Relaxed structures: Ra4AsP3H4

In Ra4AsP3H4, every As atom was replaced by Sb or Bi. Each began in the structure of Ra4AsP3H4, and the atoms and the lattice relaxed within its symmetry.

Ra4AsP3H4 (R3m), relaxed in rMS-RPBEl (VASP):
{"group": "R3m", "cell": {"a": 10.288, "c": 11.056}, "sites": [["As", "3a", 0, 0, 0.5065], ["H", "3a", 0, 0, 0.6475], ["H", "9b", 0.167, 0.334, 0.974], ["P", "9b", 0.1669, 0.3339, 0.8431], ["Ra", "3a", 0, 0, 0.0039], ["Ra", "9b", 0.1672, 0.3343, 0.337]]}

Ra4SbP3H4 (R3m), relaxed in PBEsol (our DFT code):
{"group": "R3m", "cell": {"a": 10.231, "c": 10.861}, "sites": [["H", "3a", 0, 0, 0.1634], ["H", "9b", 0.1677, 0.3354, 0.4758], ["P", "9b", 0.1674, 0.3348, 0.3413], ["Ra", "3a", 0, 0, 0.501], ["Ra", "9b", 0.1677, 0.3353, 0.8344], ["Sb", "3a", 0, 0, 0.0014]]}

Ra4SbP3H4 (R3m), relaxed in rMS-RPBEl (VASP):
{"group": "R3m", "cell": {"a": 10.445, "c": 11.219}, "sites": [["H", "3a", 0, 0, 0.1591], ["H", "9b", 0.1674, 0.3348, 0.4724], ["P", "9b", 0.1673, 0.3347, 0.3433], ["Ra", "3a", 0, 0, 0.5036], ["Ra", "9b", 0.1678, 0.3356, 0.8361], ["Sb", "3a", 0, 0, 0.0024]]}

Ra4BiP3H4 (R3m), relaxed in PBEsol (our DFT code):
{"group": "R3m", "cell": {"a": 10.276, "c": 10.905}, "sites": [["Bi", "3a", 0, 0, 0.4956], ["H", "3a", 0, 0, 0.6655], ["H", "9b", 0.1684, 0.3367, 0.9763], ["P", "9b", 0.1677, 0.3354, 0.8423], ["Ra", "3a", 0, 0, 0.0016], ["Ra", "9b", 0.1692, 0.3383, 0.334]]}

Ra4BiP3H4 (R3m), relaxed in rMS-RPBEl (VASP):
{"group": "R3m", "cell": {"a": 10.486, "c": 11.25}, "sites": [["Bi", "3a", 0, 0, 0.4966], ["H", "3a", 0, 0, 0.6605], ["H", "9b", 0.1682, 0.3363, 0.9728], ["P", "9b", 0.1676, 0.3351, 0.844], ["Ra", "3a", 0, 0, 0.0048], ["Ra", "9b", 0.1695, 0.3389, 0.336]]}
